Relaxed structures from a DFT study of an O vacancy holding one H in amorphous In-Zn oxide (In:Zn = 2:1)

They can include metastable forms and reference structures, such as a clean host or a free molecule. Learned potentials proposed many of the starting structures, and made any amorphous part.

A periodic cell (HIn48O95Zn24, charge +1), relaxed in r2SCAN:
168
Lattice="13.0295 0 0 0 13.0295 0 0 0 13.0295" pbc="T T T"
In 9.01 6.3 0.129
O 0.319 11.868 0.099
O 0.173 2.104 0.176
O 9.457 2.662 0.32
O 10.992 5.356 0.312
O 6.771 6.238 0.478
O 0.425 6.711 0.6
In 7.688 1.625 0.783
In 2.181 2.199 0.793
Zn 1.736 5.25 0.77
O 10.16 7.994 0.817
O 3.234 6.561 0.933
O 8.128 9.801 1.013
In 12.305 10.313 1.024
Zn 2.068 11.873 1.04
O 4.289 1.931 1.05
O 5.363 10.292 1.133
In 6.502 8.366 1.235
Zn 4.822 0.02 1.325
In 12.474 0.538 1.374
In 1.781 8.245 1.428
In 10.706 3.722 1.637
In 6.946 4.497 1.628
O 6.845 12.739 1.602
In 11.706 6.818 1.789
O 1.551 0.533 1.983
O 2.223 3.913 2.024
O 8.909 5.096 2.109
O 2.251 10.287 2.239
O 11.547 11.832 2.155
O 12.791 8.772 2.278
O 11.529 2.015 2.534
O 6.775 2.497 2.486
Zn 9.281 9.014 2.495
Zn 4.75 2.808 2.716
O 5.318 4.762 2.898
O 11.803 5.004 2.933
In 3.913 6.379 2.878
O 7.802 7.792 2.941
O 5.064 8.137 3
In 4.384 10.326 2.968
O 4.247 12.452 3.043
O 8.984 0.418 3.401
O 2.095 7.352 3.376
O 10.53 7.677 3.446
In 7.562 11.823 3.439
Zn 2.692 0.413 3.62
Zn 10.449 11.933 3.676
Zn 2.281 3.792 3.937
In 9.03 6.211 3.93
O 9.208 10.472 3.947
O 3.397 2.223 3.994
Zn 1.662 10.751 4.091
O 6.198 10.427 4.215
In 10.517 1.714 4.309
In 7.4 1.803 4.38
In 12.188 8.584 4.366
O 8.956 3.116 4.557
In 6.543 8.326 4.58
O 3.564 5.413 4.747
O 3.546 10.483 4.907
O 1.506 12.532 4.862
In 12.142 4.721 4.955
In 5.575 4.915 5.123
O 7.16 6.245 5.061
O 11.333 12.965 5.061
O 6.896 12.96 5.172
In 1.755 6.463 5.252
O 12.724 6.761 5.291
O 0.744 9.551 5.276
O 5.888 2.9 5.4
O 1.226 4.348 5.459
Zn 5.207 11.748 5.528
O 10.202 5.613 5.607
Zn 0.043 0.471 5.671
Zn 4.235 1.896 5.691
O 11.476 2.946 5.74
Zn 9.297 9.784 5.913
O 11.11 9.111 6.122
O 4.102 0.112 6.311
O 7.792 8.557 6.27
In 3.121 9.16 6.362
In 9.55 3.694 6.515
Zn 2.424 12.315 6.629
O 4.997 8.297 6.741
O 1.052 1.641 6.838
In 11.255 7.022 7.022
Zn 10.67 12.565 6.953
O 9.393 1.035 7.102
O 7.713 4.327 7.144
O 2.327 7.354 7.056
O 5.437 5.463 7.221
In 12.917 10.069 7.228
In 7.62 12.806 7.227
In 7.537 6.398 7.294
O 9.215 11.232 7.257
In 1.934 3.497 7.383
Zn 6.479 9.466 7.391
O 2.033 10.53 7.441
O 5.913 11.33 7.412
O 12.559 12.165 7.376
O 3.897 2.729 7.502
O 12.683 5.422 7.739
In 5.99 3.39 7.79
O 6.406 1.343 7.968
O 9.446 6.837 8.031
Zn 4.38 0.8 8.187
In 4.129 6.734 8.152
O 12.641 8.193 8.164
O 10.088 3.687 8.483
Zn 0.993 6.645 8.541
In 0.545 0.636 8.618
O 2.651 5.226 8.685
O 2.543 12.932 8.729
Zn 10.023 1.723 8.795
In 12.052 3.861 8.893
O 7.106 9.59 9.22
O 11.943 1.718 9.332
Zn 2.162 10.861 9.318
O 1.167 3.106 9.419
In 9.1 10.796 9.417
O 7.706 12.418 9.401
O 6.967 6.509 9.584
In 5.75 11.379 9.603
O 0.33 10.375 9.749
O 6.151 3.234 9.906
O 4.165 7.822 9.919
O 10.089 9.085 10.016
O 10.766 12.17 10.023
O 5.017 0.347 10.076
In 6.969 1.305 10.137
In 9.249 6.937 10.055
In 12.233 8.596 10.237
O 3.657 10.961 10.417
O 9.065 1.872 10.48
In 2.726 4.175 10.529
O 0.912 7.16 10.473
In 6.308 8.305 10.658
O 0.863 0.299 10.789
O 11.203 6.866 10.846
In 3.099 0.126 10.951
O 11.707 3.883 11.018
In 6.718 4.834 11.027
Zn 2.55 7.996 10.984
In 12.501 11.699 11.129
In 0.106 2.308 11.188
O 8.767 5.121 11.376
In 9.611 0.119 11.521
Zn 9.792 3.442 11.487
O 6.045 10.521 11.495
O 3.064 2.248 11.649
O 4.529 4.837 11.572
O 8.233 7.843 11.729
O 8.888 11.167 11.746
In 12.582 5.713 11.836
O 1.307 4.496 12.024
O 7.47 0.431 12.124
O 11.74 9.842 12.125
In 9.643 9.32 12.252
Zn 4.793 2.91 12.404
In 4.145 10.182 12.398
O 5.26 8.171 12.476
O 2.366 9.073 12.577
H 10.995 0.301 12.691
Zn 4.645 6.392 12.672
O 6.626 3.371 12.832
O 3.58 12.297 12.906
In 7.169 11.396 12.998

A periodic cell (HIn48O95Zn24, charge +1), relaxed in HSE06:
168
Lattice="13.0295 0 0 0 13.0295 0 0 0 13.0295" pbc="T T T"
O 0.197 2.074 0.14
In 8.996 6.304 0.12
O 0.312 11.867 0.102
O 9.438 2.68 0.336
O 10.976 5.36 0.304
O 6.79 6.254 0.505
O 0.415 6.714 0.605
In 7.676 1.638 0.772
In 2.181 2.191 0.791
Zn 1.735 5.255 0.78
O 10.14 7.987 0.802
O 3.245 6.554 0.949
O 4.281 1.929 1.047
O 8.111 9.788 0.994
In 12.296 10.328 1.027
Zn 2.064 11.865 1.047
O 5.343 10.271 1.145
In 6.497 8.373 1.231
Zn 4.815 0.009 1.323
In 12.48 0.55 1.368
In 1.774 8.241 1.438
In 10.685 3.741 1.639
In 6.948 4.504 1.631
O 6.85 12.73 1.596
In 11.691 6.826 1.764
O 1.544 0.537 1.98
O 2.197 3.892 2.02
O 8.899 5.098 2.122
O 11.54 11.855 2.132
O 2.258 10.274 2.249
O 12.78 8.782 2.262
O 11.512 2.026 2.506
O 6.784 2.496 2.482
Zn 9.274 9.022 2.48
Zn 4.755 2.813 2.708
O 5.325 4.767 2.894
O 11.79 5.02 2.919
In 3.928 6.395 2.884
O 7.81 7.796 2.939
O 5.084 8.134 3.02
In 4.382 10.32 2.977
O 4.231 12.433 3.034
O 8.98 0.425 3.409
O 2.101 7.339 3.373
O 10.531 7.674 3.421
In 7.56 11.839 3.444
Zn 2.692 0.417 3.616
Zn 10.442 11.958 3.655
Zn 2.293 3.79 3.938
In 9.031 6.225 3.921
O 9.202 10.489 3.932
O 3.41 2.223 3.998
Zn 1.681 10.734 4.11
O 6.203 10.436 4.21
In 10.527 1.726 4.292
In 7.406 1.805 4.375
In 12.173 8.557 4.355
O 8.96 3.092 4.574
In 6.58 8.341 4.557
O 3.58 5.423 4.734
In 12.15 4.743 4.93
O 3.555 10.427 4.924
O 1.526 12.527 4.873
In 5.58 4.922 5.123
O 7.16 6.252 5.059
O 11.333 12.986 5.052
In 1.768 6.46 5.248
O 0.674 9.581 5.249
O 6.911 12.97 5.177
O 12.74 6.757 5.29
O 5.904 2.913 5.389
O 1.24 4.356 5.47
Zn 5.228 11.742 5.541
O 10.204 5.633 5.589
Zn 0.054 0.451 5.67
Zn 4.263 1.888 5.687
O 11.475 2.98 5.694
Zn 9.291 9.781 5.911
O 11.088 9.071 6.105
O 4.114 0.104 6.309
O 7.77 8.563 6.264
In 3.169 9.156 6.426
In 9.566 3.726 6.495
Zn 2.439 12.302 6.637
O 1.024 1.648 6.861
O 4.991 8.29 6.857
Zn 10.663 12.552 6.936
In 11.245 7.025 7.028
O 2.337 7.345 7.043
O 9.392 1.003 7.125
O 7.726 4.328 7.139
O 5.442 5.452 7.222
In 12.911 10.057 7.187
In 7.625 12.802 7.239
In 7.532 6.385 7.294
O 9.21 11.216 7.271
In 1.949 3.476 7.392
Zn 6.49 9.466 7.422
O 2.021 10.508 7.438
O 5.928 11.334 7.431
O 12.554 12.14 7.374
O 3.909 2.727 7.49
In 6.011 3.382 7.78
O 12.647 5.451 7.769
O 6.416 1.341 7.968
O 9.432 6.836 8.033
Zn 4.387 0.799 8.182
In 4.129 6.706 8.174
O 12.62 8.223 8.156
O 10.118 3.676 8.444
Zn 0.982 6.66 8.532
In 0.532 0.612 8.613
O 2.657 5.205 8.686
O 2.53 12.925 8.717
Zn 10.028 1.731 8.794
In 12.06 3.866 8.9
O 11.958 1.718 9.333
O 7.094 9.598 9.257
Zn 2.147 10.873 9.317
O 1.158 3.127 9.425
In 9.107 10.803 9.427
O 7.706 12.412 9.41
O 6.965 6.501 9.586
In 5.755 11.382 9.623
O 0.339 10.366 9.804
O 6.185 3.228 9.889
O 4.16 7.778 9.942
O 10.087 9.094 10.018
O 10.768 12.161 10.048
O 5.015 0.346 10.07
In 6.975 1.297 10.131
In 9.257 6.939 10.053
In 12.227 8.604 10.231
O 3.656 10.964 10.415
O 9.066 1.865 10.482
In 2.711 4.183 10.539
O 0.899 7.178 10.457
In 6.304 8.284 10.654
O 0.867 0.284 10.772
O 11.207 6.873 10.84
In 3.102 0.121 10.948
O 11.717 3.879 11.015
In 6.721 4.824 11.007
Zn 2.536 7.994 10.995
In 12.499 11.692 11.144
In 0.097 2.287 11.165
O 8.756 5.123 11.375
In 9.606 0.116 11.52
Zn 9.788 3.442 11.499
O 6.033 10.55 11.517
O 3.057 2.25 11.644
O 4.537 4.838 11.559
O 8.242 7.837 11.708
In 12.573 5.717 11.834
O 8.89 11.17 11.759
O 1.31 4.54 12.02
O 7.475 0.442 12.127
O 11.719 9.849 12.146
In 9.636 9.316 12.241
Zn 4.781 2.925 12.41
In 4.148 10.185 12.401
O 5.283 8.167 12.468
O 2.395 9.057 12.602
H 10.982 0.323 12.684
Zn 4.649 6.392 12.678
O 6.618 3.388 12.843
O 3.568 12.291 12.898
In 7.178 11.398 12.999

A periodic cell (HIn48O95Zn24, charge -1), relaxed in r2SCAN:
168
Lattice="13.0295 0 0 0 13.0295 0 0 0 13.0295" pbc="T T T"
In 9.042 6.318 0.118
O 0.348 11.893 0.128
O 0.154 2.164 0.248
O 11.003 5.389 0.339
H 9.205 0.259 0.421
O 9.328 2.95 0.384
O 6.924 6.265 0.544
O 0.412 6.751 0.602
In 7.769 1.523 0.698
In 2.188 2.273 0.689
Zn 1.72 5.299 0.807
O 10.163 8.029 0.819
O 3.23 6.602 0.92
O 4.272 1.953 1.024
O 8.126 9.813 0.957
In 12.322 10.36 1.046
O 5.368 10.232 1.102
Zn 2.114 11.905 1.054
Zn 4.884 0.064 1.24
In 6.518 8.33 1.216
In 1.781 8.263 1.421
In 12.569 0.595 1.514
In 7.06 4.449 1.595
In 10.705 3.771 1.711
O 6.851 12.665 1.676
In 11.71 6.855 1.798
O 1.621 0.595 1.967
O 2.266 3.946 2.01
O 8.968 5.122 2.222
O 2.264 10.277 2.221
O 11.572 11.893 2.182
O 12.792 8.809 2.298
O 6.827 2.448 2.417
Zn 9.28 9.034 2.473
O 11.501 2.043 2.613
Zn 4.794 2.824 2.658
In 3.95 6.352 2.835
O 5.395 4.757 2.872
O 11.899 5.031 2.941
In 4.407 10.328 2.933
O 4.224 12.437 2.938
O 7.809 7.846 2.983
O 5.073 8.121 2.994
O 2.12 7.335 3.35
O 9.011 0.414 3.511
O 10.539 7.692 3.456
In 7.58 11.812 3.462
Zn 2.736 0.428 3.609
Zn 10.459 11.961 3.703
Zn 2.31 3.788 3.914
O 9.236 10.474 3.939
O 3.451 2.238 3.969
In 9.014 6.269 3.98
Zn 1.688 10.717 4.08
O 6.195 10.423 4.221
In 7.423 1.791 4.338
In 10.526 1.719 4.416
In 12.181 8.588 4.388
O 8.963 3.107 4.642
In 6.513 8.33 4.598
O 3.586 5.402 4.71
O 1.521 12.508 4.802
O 3.562 10.436 4.877
In 12.146 4.74 4.974
In 5.589 4.899 5.105
O 7.146 6.259 5.094
O 11.328 12.953 5.127
In 1.78 6.474 5.223
O 6.874 12.961 5.174
O 12.745 6.77 5.318
O 0.735 9.558 5.276
O 5.935 2.895 5.383
O 1.242 4.358 5.432
Zn 5.202 11.723 5.521
O 10.209 5.63 5.631
Zn 0.057 0.379 5.692
Zn 4.287 1.889 5.661
O 11.489 2.987 5.817
Zn 9.307 9.805 5.919
O 11.107 9.11 6.143
O 4.087 0.1 6.253
O 7.813 8.566 6.254
In 3.168 9.154 6.381
In 9.568 3.721 6.594
Zn 2.382 12.357 6.624
O 1.137 1.575 6.748
O 5.035 8.264 6.727
O 2.346 7.341 7.042
In 11.25 7.016 7.051
Zn 10.702 12.579 7.083
O 9.391 1.03 7.164
O 7.722 4.349 7.186
O 5.415 5.431 7.212
In 12.926 10.068 7.24
In 7.609 12.806 7.225
In 1.953 3.487 7.311
In 7.502 6.413 7.321
O 9.207 11.243 7.266
Zn 6.508 9.46 7.383
O 2.05 10.522 7.413
O 5.882 11.297 7.39
O 12.606 12.166 7.41
O 3.916 2.726 7.458
In 6.008 3.372 7.801
O 12.621 5.401 7.784
O 6.398 1.332 7.952
O 9.422 6.855 8.037
Zn 4.374 0.784 8.126
In 4.115 6.685 8.177
O 12.641 8.187 8.167
Zn 0.977 6.604 8.536
In 0.619 0.79 8.646
O 10.079 3.68 8.583
O 2.619 5.208 8.688
O 2.523 12.904 8.69
Zn 9.887 1.73 8.895
In 12.085 3.794 8.972
O 1.143 3.024 9.233
O 7.123 9.574 9.206
O 11.854 1.646 9.258
Zn 2.158 10.889 9.285
In 9.082 10.825 9.447
O 7.63 12.392 9.386
O 6.924 6.516 9.565
In 5.71 11.342 9.582
O 0.368 10.304 9.771
O 6.189 3.204 9.901
O 4.145 7.835 9.9
O 4.934 0.301 9.961
O 10.778 12.087 9.966
In 9.253 6.95 10.06
O 10.087 9.088 10.05
In 6.889 1.228 10.211
In 12.22 8.56 10.253
O 3.652 10.91 10.396
In 2.612 4.048 10.502
O 0.895 7.156 10.453
O 8.984 1.75 10.648
In 6.314 8.306 10.659
O 0.869 0.279 10.779
O 11.217 6.803 10.831
In 3.086 0.115 10.945
Zn 2.507 8.03 10.933
In 6.684 4.836 11.026
O 11.678 3.78 11.081
In 12.54 11.649 11.106
O 8.75 5.165 11.334
In 12.344 1.752 11.43
Zn 9.703 3.466 11.506
O 4.489 4.831 11.47
O 6.054 10.467 11.474
O 3.125 2.229 11.611
In 9.947 0.116 11.694
O 8.237 7.873 11.712
O 8.863 11.281 11.726
In 12.579 5.636 11.851
O 1.374 4.599 12.054
O 6.683 0.519 12.228
O 11.719 9.861 12.158
Zn 4.872 2.822 12.347
In 9.598 9.389 12.269
In 4.147 10.159 12.381
Zn 4.445 6.402 12.492
O 5.256 8.1 12.461
O 2.36 9.071 12.553
O 6.628 3.45 12.786
O 3.591 12.27 12.873
In 7.132 11.464 12.969

A periodic cell (HIn48O95Zn24, charge -1), relaxed in HSE06:
168
Lattice="13.0295 0 0 0 13.0295 0 0 0 13.0295" pbc="T T T"
In 9.046 6.334 0.086
O 0.35 11.879 0.131
O 0.194 2.136 0.222
O 10.982 5.395 0.332
H 9.192 0.265 0.433
O 9.314 2.959 0.385
O 6.982 6.289 0.579
O 0.403 6.747 0.607
In 7.767 1.531 0.696
In 2.199 2.241 0.713
Zn 1.716 5.287 0.794
O 10.155 8.03 0.803
O 3.232 6.585 0.926
O 8.112 9.803 0.935
O 4.275 1.945 1.03
In 12.315 10.366 1.046
O 5.343 10.2 1.118
Zn 2.11 11.884 1.069
Zn 4.875 0.045 1.248
In 6.522 8.334 1.206
In 1.774 8.25 1.432
In 12.566 0.599 1.488
In 7.071 4.46 1.593
In 10.681 3.785 1.709
O 6.847 12.646 1.67
In 11.699 6.857 1.776
O 1.606 0.58 1.975
O 2.238 3.922 1.999
O 2.272 10.254 2.238
O 11.57 11.908 2.157
O 8.964 5.089 2.262
O 12.783 8.813 2.282
O 6.841 2.448 2.412
Zn 9.281 9.039 2.454
O 11.484 2.047 2.571
Zn 4.809 2.826 2.659
In 3.969 6.362 2.829
O 5.406 4.762 2.861
O 11.89 5.039 2.923
In 4.404 10.312 2.948
O 4.207 12.41 2.939
O 7.832 7.844 2.977
O 5.102 8.107 3.015
O 2.132 7.319 3.346
O 10.544 7.677 3.43
O 9.005 0.421 3.502
In 7.578 11.825 3.463
Zn 2.734 0.424 3.612
Zn 10.453 11.982 3.677
Zn 2.326 3.788 3.907
O 9.23 10.489 3.92
O 3.461 2.233 3.969
In 9.021 6.27 3.973
Zn 1.712 10.694 4.105
O 6.2 10.43 4.215
In 7.43 1.79 4.332
In 10.539 1.732 4.383
In 12.165 8.557 4.375
In 6.569 8.347 4.562
O 8.969 3.075 4.665
O 3.604 5.408 4.69
O 1.541 12.495 4.82
In 12.158 4.76 4.946
O 3.576 10.364 4.901
In 5.596 4.908 5.103
O 7.147 6.269 5.094
O 11.325 12.976 5.109
In 1.799 6.473 5.218
O 0.653 9.594 5.246
O 6.894 12.967 5.177
O 12.766 6.763 5.313
O 5.945 2.908 5.357
O 1.26 4.365 5.438
Zn 5.222 11.718 5.534
O 10.217 5.643 5.618
Zn 0.064 0.352 5.692
Zn 4.312 1.881 5.655
O 11.492 3.015 5.761
Zn 9.298 9.804 5.921
O 11.077 9.064 6.119
O 7.782 8.581 6.249
O 4.097 0.092 6.252
In 3.219 9.152 6.464
In 9.586 3.742 6.574
Zn 2.395 12.349 6.634
O 1.116 1.575 6.762
O 5.019 8.255 6.901
O 2.354 7.334 7.029
In 11.237 7.019 7.054
Zn 10.691 12.571 7.058
O 9.384 1.001 7.189
O 7.733 4.345 7.175
O 5.416 5.42 7.213
In 12.915 10.062 7.193
In 7.609 12.805 7.24
In 1.968 3.47 7.305
In 7.487 6.394 7.326
O 9.199 11.232 7.28
O 3.927 2.725 7.441
Zn 6.516 9.461 7.421
O 2.033 10.504 7.414
O 5.892 11.303 7.41
O 12.594 12.141 7.401
In 6.026 3.365 7.79
O 12.586 5.432 7.82
O 6.397 1.331 7.951
O 9.402 6.857 8.033
Zn 4.381 0.784 8.125
In 4.117 6.66 8.213
O 12.612 8.225 8.154
O 10.111 3.666 8.54
Zn 0.969 6.618 8.524
In 0.619 0.791 8.649
O 2.622 5.193 8.687
O 2.515 12.904 8.685
Zn 9.903 1.732 8.896
In 12.095 3.795 8.976
O 1.147 3.034 9.215
O 7.109 9.59 9.248
O 11.874 1.653 9.267
Zn 2.141 10.907 9.287
O 7.623 12.394 9.397
In 9.093 10.852 9.462
O 6.908 6.513 9.565
In 5.713 11.348 9.606
O 0.383 10.297 9.838
O 6.222 3.203 9.882
O 4.929 0.301 9.967
In 9.254 6.963 10.05
O 4.125 7.773 9.957
O 10.083 9.109 10.044
O 10.781 12.091 10
In 6.891 1.228 10.215
In 12.204 8.58 10.236
O 0.864 7.186 10.429
O 3.653 10.908 10.395
In 2.596 4.046 10.502
O 8.985 1.75 10.645
In 6.311 8.297 10.661
O 0.875 0.27 10.77
O 11.203 6.835 10.846
Zn 2.466 8.048 10.942
In 3.087 0.116 10.952
In 6.683 4.828 11.008
O 11.683 3.784 11.076
In 12.54 11.652 11.123
O 8.74 5.174 11.315
In 12.339 1.746 11.429
Zn 9.697 3.472 11.511
O 4.487 4.827 11.453
O 6.043 10.488 11.501
O 3.112 2.234 11.619
In 9.949 0.137 11.705
O 8.248 7.878 11.685
O 8.875 11.296 11.744
In 12.56 5.655 11.841
O 1.362 4.659 12.015
O 6.7 0.535 12.228
O 11.693 9.881 12.177
In 9.593 9.395 12.257
Zn 4.854 2.851 12.363
In 4.15 10.16 12.388
Zn 4.408 6.416 12.458
O 5.285 8.085 12.46
O 2.388 9.056 12.584
O 6.613 3.488 12.79
O 3.577 12.264 12.872
In 7.148 11.473 12.964

A periodic cell (HIn48O95Zn24, charge +1), relaxed in r2SCAN:
168
Lattice="13.0295 0 0 0 13.0295 0 0 0 13.0295" pbc="T T T"
O 0.297 11.9 0.128
O 0.117 2.099 0.191
H 10.01 1.792 0.349
O 11.037 5.253 0.353
O 7.036 6.182 0.365
O 0.396 6.722 0.545
O 9.421 2.491 0.699
Zn 1.698 5.253 0.725
In 7.495 1.566 0.796
In 2.174 2.199 0.765
O 3.171 6.611 0.801
O 10.19 7.965 0.799
O 8.146 9.765 0.97
In 12.265 10.344 1.023
Zn 2.051 11.845 1.044
O 4.302 1.89 1.055
O 5.382 10.261 1.11
In 6.553 8.27 1.151
In 1.74 8.26 1.416
Zn 4.778 12.99 1.356
In 12.51 0.558 1.473
In 7.01 4.527 1.628
O 6.822 12.691 1.635
In 10.774 3.748 1.818
In 11.728 6.814 1.792
O 1.587 0.543 1.994
O 2.255 3.931 1.98
O 11.489 11.868 2.138
O 8.983 5 2.19
O 12.775 8.793 2.265
O 2.285 10.269 2.254
O 6.768 2.515 2.524
Zn 9.306 8.987 2.451
O 11.589 2.03 2.702
Zn 4.759 2.828 2.692
In 3.904 6.356 2.732
O 5.339 4.787 2.836
O 7.853 7.716 2.86
O 5.11 8.084 2.938
O 11.903 5.049 3.021
In 4.409 10.259 2.95
O 4.26 12.391 3.096
O 2.104 7.33 3.308
O 10.529 7.663 3.442
O 9.001 0.423 3.523
In 7.568 11.835 3.467
Zn 2.727 0.416 3.637
Zn 10.431 11.948 3.687
Zn 2.288 3.808 3.902
In 9.053 6.173 3.941
O 9.203 10.449 3.923
O 3.422 2.24 3.993
Zn 1.735 10.679 4.122
O 6.219 10.398 4.193
In 7.428 1.819 4.398
In 6.643 8.321 4.447
In 12.163 8.594 4.356
In 10.545 1.717 4.494
O 3.557 5.433 4.644
O 8.988 3.124 4.651
O 3.605 10.327 4.942
O 1.581 12.473 4.866
In 12.178 4.754 5.068
In 5.532 4.939 5.093
O 7.141 6.25 5.051
O 11.377 12.926 5.079
In 1.788 6.505 5.216
O 6.846 12.974 5.166
O 12.753 6.804 5.307
O 0.687 9.576 5.265
O 5.929 2.944 5.417
O 1.266 4.361 5.458
Zn 5.183 11.732 5.489
O 10.203 5.633 5.633
Zn 0.104 0.355 5.68
Zn 4.308 1.889 5.672
O 11.462 3.024 5.949
Zn 9.264 9.789 5.894
O 11.067 9.107 6.116
O 7.726 8.567 6.235
O 4.107 0.114 6.293
In 3.22 9.127 6.521
In 9.5 3.774 6.602
Zn 2.463 12.273 6.652
O 1.05 1.623 6.804
Zn 10.681 12.483 6.943
O 9.412 0.99 7.044
In 11.196 7.069 7.005
O 2.334 7.311 7.074
O 5.352 5.459 7.202
In 12.918 10.045 7.213
O 9.179 11.223 7.236
In 7.593 12.816 7.205
In 1.995 3.455 7.33
O 7.706 4.418 7.269
In 7.399 6.474 7.31
O 4.962 8.306 7.255
Zn 6.511 9.509 7.409
O 5.88 11.338 7.394
O 12.58 12.133 7.39
O 3.93 2.708 7.497
O 2.025 10.499 7.46
O 12.599 5.42 7.665
In 5.988 3.426 7.828
O 6.416 1.378 7.963
O 9.366 6.844 7.996
Zn 4.408 0.794 8.173
O 12.598 8.19 8.171
In 4.094 6.655 8.346
Zn 0.935 6.616 8.48
In 0.605 0.632 8.614
O 10.082 3.585 8.576
In 12.139 3.697 8.645
O 2.57 5.162 8.688
O 2.566 12.89 8.722
Zn 10.049 1.48 8.79
O 7.149 9.624 9.231
O 11.947 1.656 9.27
Zn 2.142 10.86 9.341
O 1.188 2.969 9.361
In 9.081 10.855 9.431
O 7.661 12.435 9.36
O 6.789 6.569 9.589
In 5.74 11.394 9.594
O 0.337 10.351 9.815
O 6.208 3.277 9.942
In 9.216 7.04 9.997
O 10.084 9.123 9.953
O 10.739 12.225 9.977
O 5 0.357 10.066
In 6.973 1.313 10.153
In 12.155 8.608 10.244
O 3.917 7.524 10.254
O 0.734 7.1 10.433
O 3.671 10.917 10.405
O 9.069 1.818 10.457
In 2.678 4.079 10.514
Zn 9.767 3.656 10.567
In 6.372 8.373 10.703
O 0.869 0.309 10.792
O 11.751 3.947 10.794
In 3.101 0.111 10.965
Zn 2.227 8.078 11.037
In 6.665 4.903 11.123
O 11.055 6.955 11.05
In 12.477 11.735 11.129
In 0.009 2.301 11.185
O 8.763 5.157 11.202
O 6.043 10.506 11.482
O 4.46 4.782 11.562
In 9.731 0.131 11.657
O 3.055 2.213 11.678
O 8.247 7.884 11.687
O 8.88 11.179 11.713
In 12.531 5.693 11.78
O 1.255 4.448 11.997
O 7.387 0.417 12.123
O 11.714 9.879 12.119
Zn 4.208 6.587 12.18
In 9.644 9.334 12.259
Zn 4.782 2.924 12.428
In 4.147 10.155 12.396
O 5.289 8.128 12.481
O 2.29 9.166 12.591
O 6.631 3.369 12.864
O 3.57 12.26 12.911
In 9.162 6.25 13.026
In 7.173 11.385 12.992
